Relaxed crystal structures

KYNb6Cl18 (R3), relaxed in r2SCAN+rVV10:
{"group": "R3", "cell": {"a": 9.232, "c": 25.378}, "sites": [["K", "3a", 0, 0, -0.0004], ["Y", "3a", 0, 0, 0.2766], ["Nb", "9b", 0.039, 0.1982, 0.8247], ["Nb", "9b", 0.1754, 0.7071, 0.3981], ["Cl", "9b", 0.0345, 0.2499, 0.2183], ["Cl", "9b", 0.0471, 0.2339, 0.6673], ["Cl", "9b", 0.0553, 0.2451, 0.4453], ["Cl", "9b", 0.1195, 0.705, 0.0044], ["Cl", "9b", 0.1435, 0.721, 0.7773], ["Cl", "9b", 0.146, 0.713, 0.5555]]}

KNb2Cl9 (P63/mmc), relaxed in r2SCAN+rVV10:
{"group": "P6_3/mmc", "cell": {"a": 7.09, "c": 16.449}, "sites": [["K", "2b", 0, 0, 0.25], ["Nb", "4f", "1/3", "2/3", 0.8379], ["Cl", "6h", 0.4981, 0.9962, 0.25], ["Cl", "12k", 0.829, 0.658, 0.0894]]}

NbCl4 (C2/m), relaxed in r2SCAN+rVV10:
{"group": "I2/m", "cell": {"a": 8.736, "b": 6.801, "c": 8.185, "beta": 92.35}, "sites": [["Nb", "4g", 0, 0.2195, 0], ["Cl", "4i", 0.2175, 0, 0.0367], ["Cl", "4i", 0.1901, 0.5, 0.0317], ["Cl", "8j", -0.0308, 0.2448, 0.2779]]}

NbCl5 (C2/m), relaxed in r2SCAN+rVV10:
{"group": "C2/m", "cell": {"a": 18.243, "b": 17.713, "c": 5.786, "beta": 90.47}, "sites": [["Nb", "4g", 0, 0.1114, 0], ["Nb", "8j", 0.3332, 0.1115, 0.5136], ["Cl", "4i", 0.0523, 0, 0.2296], ["Cl", "8j", 0.0562, 0.1926, 0.2468], ["Cl", "8j", 0.1024, 0.0979, 0.7699], ["Cl", "4i", 0.281, 0, 0.7403], ["Cl", "8j", 0.277, 0.1925, 0.7584], ["Cl", "8j", 0.2307, 0.0979, 0.2785], ["Cl", "4i", 0.3856, 0, 0.2873], ["Cl", "8j", 0.3894, 0.1924, 0.2683], ["Cl", "8j", 0.4356, 0.098, 0.7494]]}

NbCl4 (I4/mmm), relaxed in r2SCAN+rVV10:
{"group": "I4/mmm", "cell": {"a": 9.679, "c": 5.77}, "sites": [["Nb", "4e", 0, 0, 0.2385], ["Cl", "8h", 0.1534, 0.1534, 0], ["Cl", "8j", 0.2853, 0.5, 0]]}

KYNb2Cl12 (P4/mcc), relaxed in r2SCAN+rVV10:
{"group": "P4/mcc", "cell": {"a": 6.734, "c": 18.251}, "sites": [["Y", "2a", 0, 0, 0.25], ["K", "2c", 0.5, 0.5, 0.25], ["Nb", "4g", 0, 0, 0.075], ["Cl", "8m", 0.12, 0.286, 0], ["Cl", "16n", 0.2856, 0.1411, 0.1563]]}

KNb3Cl8 (P3m1), relaxed in r2SCAN+rVV10:
{"group": "P3m1", "cell": {"a": 6.8, "c": 7.716}, "sites": [["K", "1a", 0, 0, 0.48], ["Nb", "3d", 0.5316, 0.4684, 0.001], ["Cl", "1c", "2/3", "1/3", 0.2446], ["Cl", "3d", 0.1673, 0.8327, 0.1794], ["Cl", "1b", "1/3", "2/3", 0.8287], ["Cl", "3d", 0.8288, 0.1712, 0.7792]]}

KYNb3Cl13 (P3), relaxed in r2SCAN+rVV10:
{"group": "P3", "cell": {"a": 9.266, "c": 6.02}, "sites": [["Y", "1a", 0, 0, -0.021], ["K", "1c", "2/3", "1/3", 0.8228], ["Nb", "3d", 0.3049, 0.4737, 0.0075], ["Cl", "1b", "1/3", "2/3", 0.3025], ["Cl", "3d", 0.5269, 0.6299, 0.7447], ["Cl", "3d", 0.2612, 0.2235, 0.7556], ["Cl", "3d", 0.065, 0.2568, 0.2326], ["Cl", "3d", 0.479, 0.4037, 0.2225]]}

Nb3Cl7 (Cmce), relaxed in r2SCAN+rVV10:
{"group": "Cmce", "cell": {"a": 13.501, "b": 12.271, "c": 10.999}, "sites": [["Nb", "16g", 0.3908, 0.0642, 0.8881], ["Nb", "8f", 0, 0.3622, 0.9009], ["Cl", "16g", 0.1247, 0.0915, 0.25], ["Cl", "16g", 0.1254, 0.2582, 0.0103], ["Cl", "8e", 0.25, 0.3523, 0.25], ["Cl", "8f", 0, 0.152, 0.7685], ["Cl", "8d", 0.2465, 0, 0]]}
